Relaxed structures from a DFT study of Al at the Σ11 (332)[1-10] symmetric tilt grain boundary in fcc Cu

They can include metastable forms and reference structures, such as a clean host or a free molecule. Learned potentials proposed many of the starting structures, and made any amorphous part.

A periodic cell (AlCu247), relaxed in r2SCAN with the first 40 atoms held:
248
Lattice="10.1135 0 0 5.0567 11.8591 0 0 0 24.1077" pbc="T T T"
Cu 1.264 0.145 0.593
Cu 3.793 0.145 0.593
Cu 6.321 0.145 0.593
Cu 8.849 0.145 0.593
Cu 2.528 2.314 0.646
Cu 5.057 2.314 0.646
Cu 7.585 2.314 0.646
Cu 10.113 2.314 0.646
Cu 3.793 4.415 1.07
Cu 6.321 4.415 1.07
Cu 8.849 4.415 1.07
Cu 11.377 4.415 1.07
Cu 5.057 6.715 1.414
Cu 7.585 6.715 1.414
Cu 10.113 6.715 1.414
Cu 12.641 6.715 1.414
Cu 6.321 8.959 1.498
Cu 8.849 8.959 1.498
Cu 11.377 8.959 1.498
Cu 13.906 8.959 1.498
Cu 3.793 3.03 22.609
Cu 6.321 3.03 22.609
Cu 8.849 3.03 22.609
Cu 11.377 3.03 22.609
Cu 2.528 0.786 22.694
Cu 5.057 0.786 22.694
Cu 7.585 0.786 22.694
Cu 10.113 0.786 22.694
Cu 6.321 10.344 23.037
Cu 8.849 10.344 23.037
Cu 11.377 10.344 23.037
Cu 13.906 10.344 23.037
Cu 3.793 6.074 23.515
Cu 6.321 6.074 23.515
Cu 8.849 6.074 23.515
Cu 11.377 6.074 23.515
Cu 5.057 8.244 23.462
Cu 7.585 8.244 23.462
Cu 10.113 8.244 23.462
Cu 12.641 8.244 23.462
Cu 5.056 10.945 2.362
Cu 7.586 10.945 2.362
Cu 10.114 10.946 2.362
Cu 12.642 10.945 2.362
Cu 1.265 1.303 2.697
Cu 3.794 1.303 2.698
Cu 6.321 1.304 2.698
Cu 8.849 1.303 2.698
Cu 2.528 3.446 2.982
Cu 5.057 3.448 2.984
Cu 7.585 3.448 2.984
Cu 10.113 3.446 2.982
Cu 3.793 5.648 3.295
Cu 6.321 5.649 3.296
Cu 8.85 5.648 3.294
Cu 11.378 5.647 3.293
Cu 5.059 7.881 3.577
Cu 7.586 7.881 3.576
Cu 10.115 7.881 3.576
Cu 12.644 7.88 3.577
Cu 6.32 9.935 4.182
Cu 8.849 9.934 4.182
Cu 11.377 9.932 4.181
Cu 13.905 9.933 4.183
Cu 2.528 0.224 4.614
Cu 5.056 0.224 4.615
Cu 7.584 0.223 4.616
Cu 10.112 0.224 4.615
Cu 1.263 2.403 4.917
Cu 3.793 2.404 4.918
Cu 6.32 2.405 4.919
Cu 8.848 2.404 4.918
Cu 2.529 4.585 5.204
Cu 5.057 4.588 5.209
Cu 7.586 4.588 5.209
Cu 10.114 4.585 5.204
Cu 3.795 6.782 5.514
Cu 6.323 6.782 5.518
Cu 8.851 6.781 5.514
Cu 11.379 6.779 5.511
Cu 5.058 8.896 6.021
Cu 7.585 8.896 6.02
Cu 10.114 8.894 6.021
Cu 12.642 8.894 6.022
Cu 6.32 11.003 6.537
Cu 8.848 11.002 6.536
Cu 11.377 10.999 6.536
Cu 13.906 11.001 6.536
Cu 2.529 1.335 6.842
Cu 5.058 1.334 6.843
Cu 7.585 1.334 6.843
Cu 10.114 1.335 6.842
Cu 3.796 3.517 7.131
Cu 6.323 3.517 7.134
Cu 8.851 3.517 7.132
Cu 11.38 3.516 7.129
Cu 2.531 5.693 7.427
Cu 5.06 5.698 7.436
Cu 7.586 5.698 7.436
Cu 10.115 5.692 7.426
Cu 11.379 7.846 7.85
Cu 3.8 7.852 7.853
Cu 6.323 7.856 7.859
Cu 8.845 7.852 7.852
Cu 5.059 9.905 8.482
Cu 7.582 9.906 8.481
Cu 10.109 9.904 8.478
Cu 12.645 9.903 8.479
Cu 1.265 0.28 8.76
Cu 3.789 0.279 8.759
Cu 6.322 0.277 8.759
Cu 8.854 0.279 8.759
Cu 2.531 2.48 9.067
Cu 5.059 2.476 9.068
Cu 7.588 2.476 9.068
Cu 10.116 2.48 9.067
Cu 3.797 4.619 9.354
Cu 6.322 4.619 9.356
Cu 8.847 4.619 9.354
Cu 11.379 4.62 9.352
Cu 5.063 6.841 9.678
Cu 7.581 6.841 9.678
Cu 10.104 6.828 9.665
Cu 12.654 6.828 9.665
Cu 3.802 8.824 10.571
Cu 6.32 8.823 10.573
Cu 8.838 8.824 10.57
Al 11.377 8.787 10.611
Cu 5.061 11.077 10.647
Cu 7.584 11.077 10.646
Cu 10.11 11.079 10.645
Cu 12.648 11.08 10.645
Cu 1.27 1.525 10.986
Cu 3.797 1.525 10.987
Cu 6.327 1.521 10.986
Cu 8.857 1.524 10.987
Cu 2.53 3.63 11.403
Cu 5.061 3.623 11.406
Cu 7.587 3.622 11.406
Cu 10.118 3.63 11.403
Cu 3.8 5.794 11.457
Cu 6.323 5.795 11.458
Cu 8.845 5.793 11.457
Cu 11.379 5.811 11.453
Cu 5.06 9.559 12.712
Cu 7.581 9.559 12.711
Cu 10.105 9.56 12.726
Cu 12.649 9.56 12.727
Cu 6.321 11.73 12.652
Cu 8.845 11.729 12.652
Cu 11.378 11.73 12.653
Cu 13.911 11.729 12.652
Cu 3.794 7.449 13.129
Cu 8.844 7.449 13.128
Cu 6.319 7.454 13.121
Cu 11.376 7.451 13.143
Cu 1.267 2.906 13.542
Cu 3.794 2.906 13.543
Cu 6.323 2.905 13.549
Cu 8.852 2.906 13.544
Cu 2.527 5.152 13.462
Cu 5.057 5.151 13.464
Cu 7.586 5.15 13.465
Cu 10.115 5.152 13.462
Cu 2.528 0.927 14.424
Cu 5.056 0.923 14.423
Cu 7.587 0.923 14.423
Cu 10.115 0.927 14.424
Cu 6.32 10.566 14.758
Cu 8.846 10.567 14.76
Cu 11.377 10.566 14.764
Cu 13.908 10.566 14.761
Cu 5.056 8.418 15.041
Cu 7.584 8.418 15.04
Cu 10.111 8.419 15.05
Cu 12.643 8.419 15.051
Cu 6.32 6.216 15.348
Cu 8.849 6.214 15.35
Cu 3.79 6.214 15.351
Cu 11.377 6.212 15.354
Cu 2.53 3.98 15.626
Cu 5.058 3.982 15.628
Cu 7.586 3.983 15.628
Cu 10.115 3.98 15.627
Cu 1.265 1.932 16.246
Cu 3.794 1.932 16.245
Cu 6.322 1.931 16.243
Cu 8.85 1.932 16.245
Cu 5.059 11.641 16.675
Cu 7.586 11.641 16.675
Cu 10.114 11.64 16.676
Cu 12.643 11.64 16.676
Cu 6.323 9.457 16.976
Cu 8.85 9.458 16.978
Cu 11.379 9.458 16.982
Cu 13.908 9.458 16.979
Cu 5.056 7.273 17.265
Cu 7.585 7.273 17.264
Cu 10.114 7.272 17.267
Cu 12.641 7.272 17.268
Cu 3.794 5.079 17.572
Cu 6.322 5.08 17.571
Cu 8.851 5.079 17.571
Cu 11.379 5.077 17.572
Cu 2.529 2.97 18.083
Cu 5.058 2.971 18.082
Cu 7.585 2.97 18.083
Cu 10.114 2.97 18.084
Cu 1.264 0.86 18.594
Cu 3.792 0.86 18.593
Cu 6.321 0.86 18.593
Cu 8.849 0.86 18.593
Cu 5.057 10.524 18.899
Cu 7.585 10.524 18.899
Cu 10.113 10.524 18.901
Cu 12.642 10.524 18.901
Cu 3.791 8.34 19.19
Cu 6.319 8.339 19.189
Cu 8.847 8.339 19.189
Cu 11.376 8.339 19.191
Cu 5.056 6.159 19.492
Cu 7.584 6.159 19.492
Cu 10.113 6.159 19.493
Cu 12.641 6.159 19.494
Cu 3.793 4.008 19.923
Cu 6.321 4.009 19.923
Cu 8.849 4.008 19.923
Cu 11.378 4.008 19.923
Cu 2.528 1.956 20.533
Cu 5.057 1.956 20.533
Cu 7.585 1.956 20.532
Cu 10.113 1.956 20.533
Cu 6.322 11.581 20.812
Cu 8.85 11.582 20.813
Cu 11.379 11.582 20.813
Cu 13.907 11.582 20.813
Cu 5.057 9.38 21.123
Cu 7.585 9.38 21.122
Cu 10.113 9.38 21.123
Cu 12.642 9.38 21.123
Cu 3.793 7.236 21.411
Cu 6.321 7.236 21.411
Cu 8.85 7.236 21.411
Cu 11.378 7.236 21.412
Cu 2.529 5.017 21.745
Cu 5.057 5.017 21.745
Cu 7.585 5.017 21.745
Cu 10.114 5.017 21.745

A periodic cell (AlCu247), relaxed in r2SCAN with the first 40 atoms held:
248
Lattice="10.1135 0 0 5.0567 11.8591 0 0 0 24.1077" pbc="T T T"
Cu 1.264 0.145 0.593
Cu 3.793 0.145 0.593
Cu 6.321 0.145 0.593
Cu 8.849 0.145 0.593
Cu 2.528 2.314 0.646
Cu 5.057 2.314 0.646
Cu 7.585 2.314 0.646
Cu 10.113 2.314 0.646
Cu 3.793 4.415 1.07
Cu 6.321 4.415 1.07
Cu 8.849 4.415 1.07
Cu 11.377 4.415 1.07
Cu 5.057 6.715 1.414
Cu 7.585 6.715 1.414
Cu 10.113 6.715 1.414
Cu 12.641 6.715 1.414
Cu 6.321 8.959 1.498
Cu 8.849 8.959 1.498
Cu 11.377 8.959 1.498
Cu 13.906 8.959 1.498
Cu 3.793 3.03 22.609
Cu 6.321 3.03 22.609
Cu 8.849 3.03 22.609
Cu 11.377 3.03 22.609
Cu 2.528 0.786 22.694
Cu 5.057 0.786 22.694
Cu 7.585 0.786 22.694
Cu 10.113 0.786 22.694
Cu 6.321 10.344 23.037
Cu 8.849 10.344 23.037
Cu 11.377 10.344 23.037
Cu 13.906 10.344 23.037
Cu 3.793 6.074 23.515
Cu 6.321 6.074 23.515
Cu 8.849 6.074 23.515
Cu 11.377 6.074 23.515
Cu 5.057 8.244 23.462
Cu 7.585 8.244 23.462
Cu 10.113 8.244 23.462
Cu 12.641 8.244 23.462
Cu 5.057 10.945 2.363
Cu 7.585 10.946 2.362
Cu 10.114 10.946 2.361
Cu 12.642 10.945 2.362
Cu 1.265 1.303 2.698
Cu 3.793 1.304 2.697
Cu 6.322 1.304 2.697
Cu 8.85 1.303 2.698
Cu 2.528 3.447 2.982
Cu 5.056 3.448 2.984
Cu 7.585 3.447 2.983
Cu 10.113 3.446 2.982
Cu 3.793 5.649 3.295
Cu 6.321 5.649 3.295
Cu 8.85 5.648 3.293
Cu 11.378 5.648 3.293
Cu 5.058 7.884 3.576
Cu 7.586 7.882 3.575
Cu 10.114 7.881 3.576
Cu 12.643 7.883 3.575
Cu 6.321 9.936 4.184
Cu 8.849 9.934 4.18
Cu 11.377 9.934 4.181
Cu 13.906 9.936 4.185
Cu 2.527 0.225 4.615
Cu 5.056 0.225 4.613
Cu 7.585 0.224 4.617
Cu 10.113 0.225 4.618
Cu 1.263 2.406 4.917
Cu 3.792 2.405 4.918
Cu 6.32 2.405 4.918
Cu 8.849 2.406 4.918
Cu 2.529 4.588 5.205
Cu 5.057 4.589 5.208
Cu 7.585 4.588 5.206
Cu 10.114 4.587 5.203
Cu 3.794 6.785 5.513
Cu 6.322 6.784 5.514
Cu 8.849 6.781 5.511
Cu 11.38 6.782 5.51
Cu 5.058 8.899 6.023
Cu 7.586 8.897 6.021
Cu 10.113 8.894 6.019
Cu 12.642 8.897 6.022
Cu 6.321 11.003 6.543
Cu 8.848 11.002 6.532
Cu 11.378 11.002 6.533
Cu 13.905 11.003 6.543
Cu 2.527 1.338 6.841
Cu 5.058 1.337 6.84
Cu 7.588 1.338 6.841
Cu 10.114 1.339 6.843
Cu 3.794 3.519 7.131
Cu 6.323 3.52 7.131
Cu 8.851 3.522 7.13
Cu 11.379 3.521 7.13
Cu 2.532 5.699 7.429
Cu 5.058 5.699 7.433
Cu 7.585 5.7 7.43
Cu 10.115 5.698 7.426
Cu 8.849 7.848 7.85
Cu 11.38 7.849 7.849
Cu 3.795 7.855 7.855
Cu 6.321 7.855 7.855
Cu 5.056 9.902 8.491
Cu 7.583 9.897 8.488
Cu 10.112 9.892 8.474
Cu 12.642 9.897 8.489
Cu 1.26 0.282 8.761
Cu 3.786 0.281 8.753
Cu 6.33 0.28 8.754
Cu 8.855 0.282 8.761
Cu 2.528 2.485 9.066
Cu 5.059 2.483 9.066
Cu 7.59 2.485 9.066
Cu 10.115 2.487 9.067
Cu 3.793 4.627 9.352
Cu 6.322 4.627 9.352
Cu 8.85 4.631 9.35
Cu 11.379 4.631 9.35
Cu 5.058 6.845 9.675
Cu 7.582 6.846 9.671
Cu 10.114 6.844 9.667
Cu 12.646 6.846 9.671
Cu 3.795 8.815 10.58
Cu 6.317 8.815 10.581
Cu 8.844 8.795 10.598
Cu 11.381 8.795 10.597
Cu 7.571 11.075 10.65
Al 10.115 11.063 10.648
Cu 5.058 11.072 10.65
Cu 12.658 11.074 10.651
Cu 1.266 1.528 10.988
Cu 3.791 1.535 10.994
Cu 6.333 1.534 10.995
Cu 8.857 1.528 10.989
Cu 2.527 3.638 11.398
Cu 5.059 3.637 11.398
Cu 7.591 3.638 11.398
Cu 10.116 3.636 11.398
Cu 3.794 5.807 11.454
Cu 6.323 5.807 11.454
Cu 8.851 5.812 11.452
Cu 11.379 5.812 11.451
Cu 10.113 9.549 12.733
Cu 5.056 9.56 12.711
Cu 7.579 9.557 12.718
Cu 12.646 9.557 12.718
Cu 6.315 11.735 12.657
Cu 8.839 11.731 12.662
Cu 11.386 11.731 12.664
Cu 13.911 11.735 12.658
Cu 8.845 7.45 13.133
Cu 11.377 7.45 13.132
Cu 3.791 7.455 13.126
Cu 6.317 7.455 13.126
Cu 1.266 2.903 13.533
Cu 3.794 2.899 13.53
Cu 6.323 2.899 13.53
Cu 8.852 2.903 13.533
Cu 2.529 5.151 13.458
Cu 5.057 5.151 13.459
Cu 7.585 5.151 13.459
Cu 10.114 5.15 13.458
Cu 2.524 0.93 14.432
Cu 5.056 0.926 14.431
Cu 7.589 0.93 14.433
Cu 10.114 0.931 14.432
Cu 6.319 10.565 14.759
Cu 8.848 10.564 14.767
Cu 11.376 10.564 14.768
Cu 13.904 10.565 14.76
Cu 5.055 8.418 15.042
Cu 7.584 8.416 15.045
Cu 12.64 8.416 15.046
Cu 10.112 8.413 15.05
Cu 3.791 6.212 15.347
Cu 6.32 6.212 15.347
Cu 8.848 6.209 15.349
Cu 11.376 6.209 15.349
Cu 2.53 3.976 15.62
Cu 5.058 3.976 15.62
Cu 7.586 3.975 15.62
Cu 10.114 3.976 15.621
Cu 1.264 1.932 16.254
Cu 3.793 1.931 16.251
Cu 6.321 1.93 16.251
Cu 8.851 1.932 16.255
Cu 5.057 11.638 16.676
Cu 7.585 11.638 16.677
Cu 10.114 11.638 16.681
Cu 12.642 11.638 16.678
Cu 6.322 9.455 16.977
Cu 8.85 9.455 16.981
Cu 11.378 9.454 16.982
Cu 13.906 9.455 16.977
Cu 5.056 7.27 17.263
Cu 7.585 7.269 17.265
Cu 10.113 7.268 17.267
Cu 12.641 7.269 17.265
Cu 3.794 5.076 17.567
Cu 6.322 5.075 17.567
Cu 8.85 5.074 17.569
Cu 11.379 5.074 17.569
Cu 2.529 2.97 18.087
Cu 5.057 2.97 18.086
Cu 7.585 2.97 18.087
Cu 10.114 2.97 18.089
Cu 1.263 0.858 18.595
Cu 3.791 0.858 18.596
Cu 6.32 0.858 18.596
Cu 8.848 0.858 18.596
Cu 5.056 10.521 18.9
Cu 7.585 10.521 18.901
Cu 10.113 10.521 18.902
Cu 12.642 10.521 18.901
Cu 3.791 8.337 19.188
Cu 6.319 8.337 19.188
Cu 8.848 8.337 19.19
Cu 11.376 8.337 19.191
Cu 5.056 6.157 19.49
Cu 7.584 6.156 19.491
Cu 10.113 6.156 19.492
Cu 12.641 6.156 19.492
Cu 3.793 4.008 19.924
Cu 6.32 4.008 19.924
Cu 8.848 4.008 19.925
Cu 11.378 4.008 19.925
Cu 2.528 1.956 20.535
Cu 5.056 1.956 20.534
Cu 7.585 1.956 20.534
Cu 10.113 1.955 20.534
Cu 6.321 11.58 20.813
Cu 8.85 11.58 20.814
Cu 11.378 11.58 20.814
Cu 13.907 11.58 20.813
Cu 5.056 9.378 21.123
Cu 7.585 9.378 21.123
Cu 10.113 9.378 21.124
Cu 12.642 9.378 21.124
Cu 3.793 7.235 21.41
Cu 6.321 7.235 21.41
Cu 8.85 7.234 21.41
Cu 11.378 7.234 21.41
Cu 2.529 5.017 21.746
Cu 5.057 5.017 21.746
Cu 7.585 5.017 21.746
Cu 10.113 5.017 21.746

A periodic cell (AlCu247), relaxed in r2SCAN with the first 40 atoms held:
248
Lattice="10.1135 0 0 5.0567 11.8591 0 0 0 24.1077" pbc="T T T"
Cu 1.264 0.145 0.593
Cu 3.793 0.145 0.593
Cu 6.321 0.145 0.593
Cu 8.849 0.145 0.593
Cu 2.528 2.314 0.646
Cu 5.057 2.314 0.646
Cu 7.585 2.314 0.646
Cu 10.113 2.314 0.646
Cu 3.793 4.415 1.07
Cu 6.321 4.415 1.07
Cu 8.849 4.415 1.07
Cu 11.377 4.415 1.07
Cu 5.057 6.715 1.414
Cu 7.585 6.715 1.414
Cu 10.113 6.715 1.414
Cu 12.641 6.715 1.414
Cu 6.321 8.959 1.498
Cu 8.849 8.959 1.498
Cu 11.377 8.959 1.498
Cu 13.906 8.959 1.498
Cu 3.793 3.03 22.609
Cu 6.321 3.03 22.609
Cu 8.849 3.03 22.609
Cu 11.377 3.03 22.609
Cu 2.528 0.786 22.694
Cu 5.057 0.786 22.694
Cu 7.585 0.786 22.694
Cu 10.113 0.786 22.694
Cu 6.321 10.344 23.037
Cu 8.849 10.344 23.037
Cu 11.377 10.344 23.037
Cu 13.906 10.344 23.037
Cu 3.793 6.074 23.515
Cu 6.321 6.074 23.515
Cu 8.849 6.074 23.515
Cu 11.377 6.074 23.515
Cu 5.057 8.244 23.462
Cu 7.585 8.244 23.462
Cu 10.113 8.244 23.462
Cu 12.641 8.244 23.462
Cu 5.057 10.946 2.362
Cu 7.586 10.946 2.363
Cu 10.114 10.946 2.363
Cu 12.642 10.946 2.363
Cu 1.265 1.303 2.699
Cu 3.793 1.303 2.699
Cu 6.321 1.304 2.699
Cu 8.85 1.303 2.698
Cu 2.529 3.446 2.984
Cu 5.057 3.446 2.985
Cu 7.585 3.446 2.984
Cu 10.114 3.446 2.982
Cu 3.793 5.647 3.294
Cu 6.322 5.647 3.294
Cu 8.85 5.648 3.293
Cu 11.378 5.647 3.293
Cu 5.058 7.881 3.574
Cu 7.586 7.881 3.575
Cu 10.114 7.882 3.575
Cu 12.643 7.881 3.575
Cu 6.321 9.934 4.181
Cu 8.85 9.935 4.183
Cu 11.377 9.935 4.184
Cu 13.906 9.933 4.181
Cu 2.528 0.224 4.617
Cu 5.057 0.225 4.619
Cu 7.585 0.224 4.617
Cu 10.113 0.223 4.615
Cu 1.264 2.404 4.92
Cu 3.793 2.404 4.922
Cu 6.321 2.404 4.921
Cu 8.85 2.404 4.919
Cu 2.529 4.586 5.207
Cu 5.058 4.587 5.208
Cu 7.586 4.587 5.206
Cu 10.114 4.587 5.204
Cu 3.795 6.781 5.511
Cu 6.322 6.782 5.511
Cu 8.851 6.781 5.512
Cu 11.379 6.781 5.512
Cu 5.058 8.893 6.017
Cu 7.587 8.894 6.019
Cu 10.114 8.895 6.022
Cu 12.642 8.893 6.02
Cu 6.321 10.998 6.536
Cu 8.85 11.001 6.54
Cu 11.378 11.001 6.54
Cu 13.906 10.998 6.536
Cu 2.53 1.335 6.846
Cu 5.059 1.336 6.848
Cu 7.588 1.335 6.845
Cu 10.115 1.332 6.842
Cu 3.796 3.52 7.134
Cu 6.324 3.52 7.134
Cu 8.854 3.519 7.131
Cu 11.38 3.519 7.132
Cu 2.533 5.7 7.429
Cu 5.06 5.701 7.432
Cu 7.586 5.7 7.428
Cu 10.117 5.699 7.428
Cu 8.851 7.85 7.854
Cu 3.795 7.853 7.851
Cu 6.322 7.853 7.85
Cu 11.38 7.851 7.855
Cu 5.057 9.895 8.481
Cu 7.587 9.896 8.482
Cu 10.114 9.896 8.484
Cu 12.642 9.896 8.482
Cu 1.267 0.269 8.756
Cu 3.795 0.274 8.762
Cu 6.322 0.274 8.763
Cu 8.85 0.269 8.756
Cu 2.537 2.479 9.067
Cu 5.061 2.482 9.072
Cu 7.585 2.479 9.066
Cu 10.117 2.473 9.064
Cu 8.846 4.634 9.348
Cu 11.386 4.633 9.349
Cu 3.798 4.629 9.353
Cu 6.32 4.63 9.353
Cu 7.58 6.85 9.673
Cu 10.115 6.849 9.674
Cu 5.058 6.853 9.676
Cu 12.65 6.85 9.674
Cu 3.793 8.823 10.574
Cu 6.321 8.822 10.574
Cu 8.85 8.813 10.579
Cu 11.378 8.813 10.578
Cu 5.059 11.068 10.642
Cu 7.59 11.063 10.643
Cu 10.116 11.064 10.644
Cu 12.641 11.063 10.643
Cu 1.283 1.501 10.98
Cu 3.805 1.513 10.987
Cu 6.322 1.513 10.988
Cu 8.844 1.501 10.981
Cu 2.545 3.62 11.412
Cu 5.061 3.621 11.409
Cu 7.577 3.621 11.411
Al 10.118 3.621 11.43
Cu 3.799 5.799 11.454
Cu 6.32 5.799 11.453
Cu 8.844 5.819 11.457
Cu 11.389 5.819 11.457
Cu 6.323 11.707 12.648
Cu 8.85 11.714 12.646
Cu 11.38 11.713 12.647
Cu 13.907 11.706 12.649
Cu 5.058 9.545 12.71
Cu 7.587 9.546 12.71
Cu 12.643 9.546 12.71
Cu 10.115 9.55 12.71
Cu 3.791 7.447 13.128
Cu 6.322 7.447 13.127
Cu 8.851 7.455 13.138
Cu 11.375 7.455 13.139
Cu 5.059 5.149 13.463
Cu 2.533 5.156 13.469
Cu 7.585 5.155 13.468
Cu 10.115 5.167 13.48
Cu 1.275 2.91 13.588
Cu 3.799 2.904 13.558
Cu 6.321 2.903 13.557
Cu 8.845 2.911 13.586
Cu 2.531 0.912 14.417
Cu 5.058 0.912 14.417
Cu 7.585 0.912 14.416
Cu 10.115 0.909 14.42
Cu 6.321 10.556 14.758
Cu 8.849 10.555 14.755
Cu 11.379 10.555 14.756
Cu 13.907 10.556 14.758
Cu 5.057 8.413 15.044
Cu 7.583 8.414 15.048
Cu 12.645 8.414 15.049
Cu 10.114 8.415 15.053
Cu 3.795 6.214 15.355
Cu 6.319 6.214 15.354
Cu 8.846 6.216 15.361
Cu 11.381 6.216 15.362
Cu 2.533 3.989 15.639
Cu 5.059 3.985 15.633
Cu 7.584 3.989 15.637
Cu 10.115 3.99 15.646
Cu 1.266 1.932 16.236
Cu 3.793 1.931 16.236
Cu 6.323 1.931 16.235
Cu 8.85 1.932 16.235
Cu 5.059 11.638 16.673
Cu 7.587 11.638 16.671
Cu 10.115 11.637 16.67
Cu 12.643 11.638 16.67
Cu 6.322 9.457 16.979
Cu 8.851 9.457 16.979
Cu 11.381 9.457 16.979
Cu 13.909 9.457 16.979
Cu 5.058 7.274 17.271
Cu 7.584 7.274 17.272
Cu 10.114 7.273 17.274
Cu 12.644 7.273 17.272
Cu 3.796 5.081 17.578
Cu 6.323 5.081 17.577
Cu 8.851 5.081 17.582
Cu 11.38 5.08 17.582
Cu 2.529 2.968 18.081
Cu 5.058 2.969 18.079
Cu 7.586 2.969 18.08
Cu 10.114 2.967 18.082
Cu 1.264 0.859 18.588
Cu 3.792 0.859 18.588
Cu 6.321 0.859 18.588
Cu 8.849 0.859 18.588
Cu 5.058 10.525 18.9
Cu 7.586 10.525 18.899
Cu 10.115 10.525 18.898
Cu 12.643 10.525 18.898
Cu 3.792 8.342 19.192
Cu 6.32 8.341 19.192
Cu 8.848 8.341 19.192
Cu 11.378 8.341 19.192
Cu 5.057 6.16 19.497
Cu 7.585 6.16 19.498
Cu 10.114 6.16 19.5
Cu 12.642 6.16 19.498
Cu 3.793 4.006 19.922
Cu 6.321 4.007 19.922
Cu 8.85 4.006 19.924
Cu 11.378 4.006 19.924
Cu 2.528 1.954 20.53
Cu 5.057 1.955 20.53
Cu 7.585 1.954 20.53
Cu 10.113 1.954 20.53
Cu 6.322 11.582 20.811
Cu 8.851 11.582 20.811
Cu 11.379 11.582 20.811
Cu 13.907 11.582 20.811
Cu 5.057 9.381 21.124
Cu 7.585 9.382 21.123
Cu 10.114 9.382 21.123
Cu 12.642 9.382 21.123
Cu 3.793 7.238 21.413
Cu 6.322 7.238 21.413
Cu 8.85 7.238 21.414
Cu 11.379 7.238 21.414
Cu 2.529 5.016 21.746
Cu 5.057 5.016 21.745
Cu 7.585 5.016 21.746
Cu 10.114 5.016 21.746
